Relaxed structures: Fm-3m Al(111) on P3121 IrGe4(10-11)

17 cells of Al(111) on 2 of IrGe4(10-11), with [1-43] along [2-1-1-3]; the film is strained by +3.1% and −2.3% in the plane and +0.0% along its normal. The learned potential PET-MAD placed the film on the substrate, for up to three pairs of terminations. DFT then relaxed up to 6 Å on each side of the interface, with the rest of the substrate held and the rest of the film rigid, and the same atoms of each slab alone.

The interface (Al102Ge72Ir18), relaxed in r2SCAN+rVV10:
192
Lattice="3.103 9.4553 0 -12.4121 0 0 0 0 40.32" pbc="T T F"
Ge -5.515 6.223 7.308
Ge 0.691 6.223 7.308
Ge -9.16 8.835 7.271
Ge -2.954 8.835 7.271
Ge -8.261 1.258 7.396
Ge -2.055 1.258 7.396
Ge -6.627 8.539 7.752
Ge -0.421 8.539 7.752
Ge -9.258 6.462 8.47
Ge -3.052 6.462 8.47
Ge -7.296 4.594 8.805
Ge -1.09 4.594 8.805
Ge -10.595 3.149 9.024
Ge -4.389 3.149 9.024
Ge -6.157 1.354 9.167
Ge 0.049 1.354 9.167
Ir -8.353 2.448 9.838
Ir -2.146 2.448 9.838
Ir -5.046 5.452 9.793
Ir 1.16 5.452 9.793
Ir -8.293 8.572 9.771
Ir -2.087 8.572 9.771
Ge -9.091 0.071 10.088
Ge -2.885 0.071 10.088
Ge -7.143 6.593 10.696
Ge -0.937 6.593 10.696
Ge -4.278 7.713 10.663
Ge 1.928 7.713 10.663
Ge -9.06 4.735 10.856
Ge -2.854 4.735 10.856
Ge -11.571 0.248 11.963
Ge -5.365 0.248 11.963
Ge -9.79 2.27 11.952
Ge -6.935 2.275 11.954
Ge -3.584 2.27 11.952
Ge -0.729 2.275 11.954
Ge -5.425 4.317 11.984
Ge 0.781 4.317 11.984
Ge -5.972 9.37 13.108
Ge 0.234 9.37 13.108
Ge -7.399 6.293 13.216
Ge -1.193 6.293 13.216
Ge -4.033 7.415 13.24
Ge 2.173 7.415 13.24
Ge -9.176 4.497 13.579
Ge -2.97 4.497 13.579
Ir -8.326 2.18 14.106
Ir -2.12 2.18 14.106
Ir -8.172 8.534 14.179
Ir -1.966 8.534 14.179
Ir -5.223 5.432 14.252
Ir 0.983 5.432 14.252
Ge -6.066 3.132 14.765
Ge 0.142 3.109 14.768
Ge -4.3 1.334 15.041
Ge -10.494 1.314 15.127
Ge -7.139 0.187 15.155
Ge -0.927 0.194 15.15
Ge -5.96 7.729 15.239
Ge 0.25 7.726 15.262
Ge -8.512 3.37 16.314
Ge -2.317 3.309 16.368
Ge -10.021 5.419 16.378
Ge -3.811 5.397 16.406
Ge -0.48 5.401 16.39
Ge -6.641 5.462 16.433
Ge -2.235 7.412 16.431
Ge -8.409 7.416 16.467
Ge -5.956 2.977 17.419
Ge -4.053 1.055 17.514
Ge 0.199 2.951 17.465
Ge -10.145 0.95 17.623
Ge -4.324 9.281 17.683
Ge 1.925 9.305 17.702
Ge 0.217 7.531 18.349
Ir -8.141 2.224 18.46
Ir -5.193 5.232 18.527
Ir 0.983 5.199 18.476
Ir -2.037 2.146 18.664
Ge -5.95 7.602 18.702
Ir -2.008 8.589 18.661
Ir -8.275 8.529 18.757
Ge -9.245 6.248 19.207
Ge -10.242 3.19 19.321
Ge -3.066 6.385 19.255
Ge -4.188 3.131 19.392
Ge -7.426 4.515 19.378
Ge -1.268 4.529 19.412
Ge -6.16 1.202 19.589
Ge 0.207 1.285 19.556
Al -2.982 0.174 20.109
Al -6.968 9.092 20.965
Al -9.621 8.219 21.069
Al -4.912 4.888 21.249
Al -2.158 8.608 21.29
Al -2.4 2.928 21.401
Al 0.269 7.174 21.55
Al -4.734 7.601 21.531
Al -7.72 0.885 21.628
Al 0.082 4.327 21.648
Al -9.87 5.404 21.637
Al -7.27 6.431 21.606
Al -9.992 2.46 21.726
Al -2.253 5.831 21.701
Al -4.999 2.059 21.752
Al -7.439 3.668 21.779
Al -0.151 1.433 21.966
Al -8.031 8.027 23.728
Al -0.526 8.545 23.835
Al -5.985 0.716 23.925
Al -3.396 1.835 23.903
Al -5.773 3.534 23.938
Al -3.251 4.609 23.867
Al -8.181 5.231 23.915
Al -0.679 5.757 23.95
Al -5.6 6.291 23.892
Al 1.846 6.896 23.892
Al -3.069 7.421 23.873
Al -5.466 9.058 23.926
Al -1.104 0.144 23.991
Al -10.884 1.289 24.016
Al -8.358 2.402 23.972
Al -0.905 3.007 23.966
Al -10.73 4.092 23.954
Al -11.819 0.005 26.224
Al -4.335 0.561 26.224
Al -9.264 1.117 26.224
Al -1.78 1.673 26.224
Al -6.708 2.229 26.224
Al 0.775 2.786 26.224
Al -4.153 3.342 26.224
Al -9.081 3.898 26.224
Al -1.598 4.454 26.224
Al -6.526 5.01 26.224
Al 0.958 5.567 26.224
Al -3.97 6.123 26.224
Al -8.899 6.679 26.224
Al -1.415 7.235 26.224
Al -6.343 7.792 26.224
Al 1.14 8.348 26.224
Al -3.788 8.904 26.224
Al -2.693 0.376 28.52
Al -7.621 0.932 28.52
Al -0.137 1.488 28.52
Al -5.066 2.044 28.52
Al -9.994 2.6 28.52
Al -2.51 3.156 28.52
Al -7.439 3.713 28.52
Al 0.045 4.269 28.52
Al -4.883 4.825 28.52
Al -9.812 5.381 28.52
Al -2.328 5.938 28.52
Al -7.256 6.494 28.52
Al 0.228 7.05 28.52
Al -4.701 7.606 28.52
Al -9.629 8.162 28.52
Al -2.145 8.718 28.52
Al -7.073 9.275 28.52
Al -1.064 0.158 30.809
Al -5.993 0.714 30.809
Al -10.921 1.27 30.809
Al -3.437 1.827 30.809
Al -8.366 2.383 30.809
Al -0.882 2.939 30.809
Al -5.81 3.495 30.809
Al -10.739 4.051 30.809
Al -3.255 4.608 30.809
Al -8.183 5.164 30.809
Al -0.699 5.72 30.809
Al -5.628 6.276 30.809
Al 1.856 6.832 30.809
Al -3.072 7.389 30.809
Al -8.001 7.945 30.809
Al -0.517 8.501 30.809
Al -5.445 9.057 30.809
Al -4.36 0.506 33.122
Al -9.288 1.062 33.122
Al -1.804 1.618 33.122
Al -6.733 2.174 33.122
Al 0.751 2.731 33.122
Al -4.177 3.287 33.122
Al -9.105 3.843 33.122
Al -1.622 4.399 33.122
Al -6.55 4.955 33.122
Al 0.934 5.511 33.122
Al -3.995 6.068 33.122
Al -8.923 6.624 33.122
Al -1.439 7.18 33.122
Al -6.367 7.736 33.122
Al 1.116 8.292 33.122
Al -3.812 8.849 33.122
Al -8.74 9.405 33.122

The strained slab of Fm-3m Al(111) alone (Al102), relaxed in r2SCAN+rVV10:
102
Lattice="3.103 9.4553 0 -12.4121 0 0 0 0 25.6" pbc="T T F"
Al -2.679 0.43 7.032
Al -7.607 0.986 7.032
Al -0.123 1.542 7.032
Al -5.052 2.098 7.032
Al -9.98 2.655 7.032
Al -2.496 3.211 7.032
Al -7.425 3.767 7.032
Al 0.059 4.323 7.032
Al -4.869 4.879 7.032
Al -9.798 5.435 7.032
Al -2.314 5.992 7.032
Al -7.242 6.548 7.032
Al 0.242 7.104 7.032
Al -4.687 7.66 7.032
Al -9.615 8.216 7.032
Al -2.131 8.773 7.032
Al -7.06 9.329 7.032
Al -1.041 0.238 9.371
Al -5.969 0.794 9.371
Al -10.897 1.35 9.371
Al -3.413 1.907 9.371
Al -8.342 2.463 9.371
Al -0.858 3.019 9.371
Al -5.786 3.575 9.371
Al -10.715 4.131 9.371
Al -3.231 4.688 9.371
Al -8.159 5.244 9.371
Al -0.675 5.8 9.371
Al -5.604 6.356 9.371
Al 1.88 6.912 9.371
Al -3.048 7.469 9.371
Al -7.977 8.025 9.371
Al -0.493 8.581 9.371
Al -5.421 9.137 9.371
Al -11.827 0.025 11.653
Al -4.344 0.582 11.653
Al -9.272 1.138 11.653
Al -1.788 1.694 11.653
Al -6.717 2.25 11.653
Al 0.767 2.806 11.653
Al -4.161 3.363 11.653
Al -9.089 3.919 11.653
Al -1.606 4.475 11.653
Al -6.534 5.031 11.653
Al 0.95 5.587 11.653
Al -3.979 6.144 11.653
Al -8.907 6.7 11.653
Al -1.423 7.256 11.653
Al -6.351 7.812 11.653
Al 1.132 8.368 11.653
Al -3.796 8.925 11.653
Al -2.701 0.396 13.948
Al -7.629 0.952 13.948
Al -0.145 1.509 13.948
Al -5.074 2.065 13.948
Al -10.002 2.621 13.948
Al -2.518 3.177 13.948
Al -7.447 3.733 13.948
Al 0.037 4.29 13.948
Al -4.891 4.846 13.948
Al -9.82 5.402 13.948
Al -2.336 5.958 13.948
Al -7.264 6.514 13.948
Al 0.22 7.071 13.948
Al -4.709 7.627 13.948
Al -9.637 8.183 13.948
Al -2.153 8.739 13.948
Al -7.082 9.295 13.948
Al -1.072 0.179 16.238
Al -6.001 0.735 16.238
Al -10.929 1.291 16.238
Al -3.445 1.847 16.238
Al -8.374 2.404 16.238
Al -0.89 2.96 16.238
Al -5.818 3.516 16.238
Al -10.747 4.072 16.238
Al -3.263 4.628 16.238
Al -8.191 5.184 16.238
Al -0.707 5.741 16.238
Al -5.636 6.297 16.238
Al 1.848 6.853 16.238
Al -3.08 7.409 16.238
Al -8.009 7.965 16.238
Al -0.525 8.522 16.238
Al -5.453 9.078 16.238
Al -4.368 0.526 18.551
Al -9.296 1.083 18.551
Al -1.812 1.639 18.551
Al -6.741 2.195 18.551
Al 0.743 2.751 18.551
Al -4.185 3.307 18.551
Al -9.114 3.864 18.551
Al -1.63 4.42 18.551
Al -6.558 4.976 18.551
Al 0.926 5.532 18.551
Al -4.003 6.088 18.551
Al -8.931 6.644 18.551
Al -1.447 7.201 18.551
Al -6.376 7.757 18.551
Al 1.108 8.313 18.551
Al -3.82 8.869 18.551
Al -8.748 9.425 18.551

The interface (Al102Ge72Ir18), relaxed in r2SCAN+rVV10:
192
Lattice="3.103 9.4553 0 -12.4121 0 0 0 0 40.32" pbc="T T F"
Ge -9.162 6.456 7.357
Ge -2.956 6.456 7.357
Ge -7.204 4.513 7.593
Ge -0.998 4.513 7.593
Ge -10.597 3.09 7.751
Ge -4.391 3.09 7.751
Ge -6.246 1.3 7.886
Ge -0.04 1.3 7.886
Ir -8.372 8.587 8.439
Ir -2.166 8.587 8.439
Ir -5.016 5.4 8.464
Ir 1.19 5.4 8.464
Ge -9.234 0.12 8.569
Ge -3.027 0.12 8.569
Ir -8.351 2.445 8.562
Ir -2.145 2.445 8.562
Ge -4.4 7.778 9.238
Ge 1.806 7.778 9.238
Ge -7.076 6.661 9.284
Ge -0.869 6.661 9.284
Ge -9.028 4.737 9.508
Ge -2.822 4.737 9.508
Ge -11.546 0.259 10.586
Ge -5.34 0.259 10.586
Ge -9.807 2.232 10.595
Ge -3.601 2.232 10.595
Ge -6.912 2.256 10.597
Ge -0.706 2.256 10.597
Ge -5.421 4.298 10.611
Ge 0.785 4.298 10.611
Ge -5.958 9.35 11.661
Ge 0.248 9.35 11.661
Ge -7.389 6.306 11.804
Ge -1.183 6.306 11.804
Ge -4.04 7.421 11.806
Ge 2.166 7.421 11.806
Ge -9.173 4.502 12.153
Ge -2.967 4.502 12.153
Ir -8.326 2.18 12.71
Ir -2.12 2.18 12.71
Ir -8.172 8.534 12.783
Ir -1.966 8.534 12.783
Ir -5.223 5.432 12.856
Ir 0.983 5.432 12.856
Ge -6.073 3.115 13.383
Ge 0.133 3.115 13.383
Ge -7.136 0.197 13.722
Ge -0.93 0.197 13.722
Ge -10.502 1.319 13.746
Ge -4.296 1.319 13.746
Ge -5.972 7.697 13.854
Ge 0.234 7.697 13.854
Ge -2.3 3.242 14.998
Ge -8.532 3.285 14.973
Ge -10.051 5.325 15.004
Ge -6.706 5.29 14.979
Ge -3.828 5.275 14.969
Ge -0.476 5.306 15.008
Ge -8.504 7.392 15.009
Ge -2.303 7.36 14.981
Ge -5.966 2.938 16.153
Ge 0.234 2.956 16.221
Ge -4.324 9.401 16.229
Ge -4.06 1.028 16.256
Ge -10.266 1.09 16.277
Ge 1.935 9.362 16.262
Ge -6.042 7.54 16.581
Ge 0.144 7.562 16.613
Ir -5.255 5.175 17.088
Ir -1.979 2.11 17.239
Ir -8.172 2.185 17.198
Ir 0.95 5.213 17.16
Ir -2.185 8.478 17.243
Ir -8.296 8.524 17.277
Ge -2.96 6.077 17.519
Ge -9.148 6.145 17.662
Ge -5.907 1.328 18.333
Ge -4.035 3.213 18.315
Ge -7.415 4.404 18.311
Ge -1.266 4.372 18.29
Ge 0.296 1.371 18.439
Ge -10.199 3.288 18.363
Ge -3.71 8.216 19.238
Ge -6.699 8.425 19.204
Ge -2.252 0.677 19.255
Ge -5.328 6.18 19.323
Ge -8.339 1.063 19.367
Ge 0.901 6.311 19.37
Ge -0.827 8.225 19.351
Ge 2.696 8.219 19.373
Al -1.774 4.114 20.917
Al -6.898 4.51 21.019
Al -4.361 2.936 21.063
Al -9.463 3.487 21.073
Al 0.511 2.302 21.278
Al -4.597 0.21 21.523
Al -6.891 1.808 21.454
Al -4.139 5.626 21.534
Al -9.135 6.203 21.454
Al -1.674 6.809 21.51
Al -9.569 0.669 21.585
Al -2.046 1.408 21.622
Al 0.683 5.109 21.571
Al -6.624 7.298 21.571
Al -8.926 9.015 21.62
Al 0.89 8.001 21.697
Al -4.02 8.477 21.711
Al -7.763 3.284 23.658
Al -5.199 4.362 23.684
Al -7.9 0.538 23.837
Al -0.404 1.08 23.818
Al -5.342 1.641 23.829
Al -10.284 2.208 23.766
Al -2.827 2.804 23.774
Al -0.275 3.825 23.768
Al -10.084 4.934 23.786
Al -7.519 6.007 23.81
Al -0.049 6.627 23.843
Al -4.982 7.128 23.841
Al -9.876 7.701 23.845
Al -2.397 8.282 23.837
Al -2.59 5.501 23.856
Al -7.328 8.819 23.85
Al 0.131 9.451 23.86
Al -6.253 0.313 26.107
Al -11.181 0.869 26.107
Al -3.697 1.425 26.107
Al -8.626 1.982 26.107
Al -1.142 2.538 26.107
Al -6.07 3.094 26.107
Al -10.999 3.65 26.107
Al -3.515 4.206 26.107
Al -8.443 4.762 26.107
Al -0.959 5.319 26.107
Al -5.888 5.875 26.107
Al 1.596 6.431 26.107
Al -3.332 6.987 26.107
Al -8.261 7.543 26.107
Al -0.777 8.1 26.107
Al -5.705 8.656 26.107
Al 1.779 9.212 26.107
Al -4.61 0.128 28.403
Al -9.538 0.684 28.403
Al -2.055 1.24 28.403
Al -6.983 1.796 28.403
Al 0.501 2.352 28.403
Al -4.427 2.908 28.403
Al -9.356 3.465 28.403
Al -1.872 4.021 28.403
Al -6.8 4.577 28.403
Al 0.683 5.133 28.403
Al -4.245 5.689 28.403
Al -9.173 6.246 28.403
Al -1.689 6.802 28.403
Al -6.618 7.358 28.403
Al 0.866 7.914 28.403
Al -4.062 8.47 28.403
Al -8.991 9.027 28.403
Al -7.91 0.466 30.692
Al -0.426 1.022 30.692
Al -5.355 1.579 30.692
Al -10.283 2.135 30.692
Al -2.799 2.691 30.692
Al -7.727 3.247 30.692
Al -0.244 3.803 30.692
Al -5.172 4.359 30.692
Al -10.1 4.916 30.692
Al -2.617 5.472 30.692
Al -7.545 6.028 30.692
Al -0.061 6.584 30.692
Al -4.989 7.141 30.692
Al 2.494 7.697 30.692
Al -2.434 8.253 30.692
Al -7.362 8.809 30.692
Al 0.121 9.365 30.692
Al -6.277 0.258 33.005
Al -11.205 0.814 33.005
Al -3.721 1.37 33.005
Al -8.65 1.926 33.005
Al -1.166 2.482 33.005
Al -6.094 3.039 33.005
Al -11.023 3.595 33.005
Al -3.539 4.151 33.005
Al -8.467 4.707 33.005
Al -0.983 5.263 33.005
Al -5.912 5.82 33.005
Al 1.572 6.376 33.005
Al -3.356 6.932 33.005
Al -8.285 7.488 33.005
Al -0.801 8.044 33.005
Al -5.729 8.601 33.005
Al 1.755 9.157 33.005
